Relaxed crystal structures

InGaF6 (R-3), relaxed in r2SCAN+rVV10:
{"group": "R-3", "cell": {"a": 4.987, "c": 13.851}, "sites": [["Ga", "3a", 0, 0, 0], ["In", "3b", 0, 0, 0.5], ["F", "18f", 0.3014, 0.3134, 0.0793]]}

PbGaF7 (Imma), relaxed in r2SCAN+rVV10:
{"group": "Imma", "cell": {"a": 7.244, "b": 11.465, "c": 6.527}, "sites": [["Ga", "4c", 0.25, 0.25, 0.25], ["Pb", "4a", 0, 0, 0], ["F", "4e", 0, 0.25, 0.3299], ["F", "8h", 0, 0.9657, 0.2946], ["F", "16j", 0.2027, 0.1347, 0.0505]]}

PbGaF7 (P21), relaxed in r2SCAN+rVV10:
{"group": "P2_1", "cell": {"a": 5.48, "b": 5.328, "c": 7.696, "beta": 100.23}, "sites": [["Pb", "2a", 0.3241, 0.25, 0.8046], ["Ga", "2a", 0.2015, 0.2554, 0.272], ["F", "2a", 0.1184, 0.2517, 0.0233], ["F", "2a", 0.2618, 0.2526, 0.5174], ["F", "2a", 0.3608, 0.5712, 0.2665], ["F", "2a", 0.5023, 0.0833, 0.2848], ["F", "2a", 0.0047, 0.9651, 0.2764], ["F", "2a", 0.91, 0.4457, 0.2829], ["F", "2a", 0.4228, 0.8812, 0.9821]]}

GaSnF7 (P21), relaxed in r2SCAN+rVV10:
{"group": "P2_1", "cell": {"a": 5.311, "b": 5.406, "c": 7.564, "beta": 99.97}, "sites": [["Sn", "2a", 0.3195, 0.25, 0.7939], ["Ga", "2a", 0.2019, 0.2484, 0.2657], ["F", "2a", 0.1283, 0.237, 0.0155], ["F", "2a", 0.2373, 0.2449, 0.5158], ["F", "2a", 0.3959, 0.5412, 0.2763], ["F", "2a", 0.502, 0.057, 0.2922], ["F", "2a", -0.0086, 0.967, 0.2683], ["F", "2a", 0.9083, 0.4543, 0.2664], ["F", "2a", 0.418, 0.8221, 1.001]]}

PbGaF7 (P21/c), relaxed in r2SCAN+rVV10:
{"group": "P2_1/c", "cell": {"a": 5.481, "b": 5.329, "c": 15.368, "beta": 100.47}, "sites": [["Pb", "4e", 0.3229, 0.2439, 0.1515], ["Ga", "4e", 0.202, 0.2499, 0.3854], ["F", "4e", 0.1161, 0.2402, 0.2607], ["F", "4e", 0.2665, 0.273, 0.5084], ["F", "4e", 0.3553, 0.5672, 0.3795], ["F", "4e", 0.5025, 0.0759, 0.3947], ["F", "4e", 0.0061, 0.9597, 0.3917], ["F", "4e", 0.9076, 0.4357, 0.3895], ["F", "4e", 0.4265, 0.8759, 0.2417]]}

PbGaF7 (C2/m), relaxed in r2SCAN+rVV10:
{"group": "C2/m", "cell": {"a": 11.82, "b": 7.229, "c": 4.938, "beta": 88.82}, "sites": [["Pb", "4g", 0, 0.2496, 0], ["Ga", "4f", 0.25, 0.25, 0.5], ["F", "8j", 0.1149, 0.3129, 0.3226], ["F", "8j", 0.1642, 0.1903, 0.8176], ["F", "4i", 0.2351, 0, 0.3933], ["F", "4i", 0.0261, 0, 0.2355], ["F", "4i", 0.5659, 0, 0.8121]]}
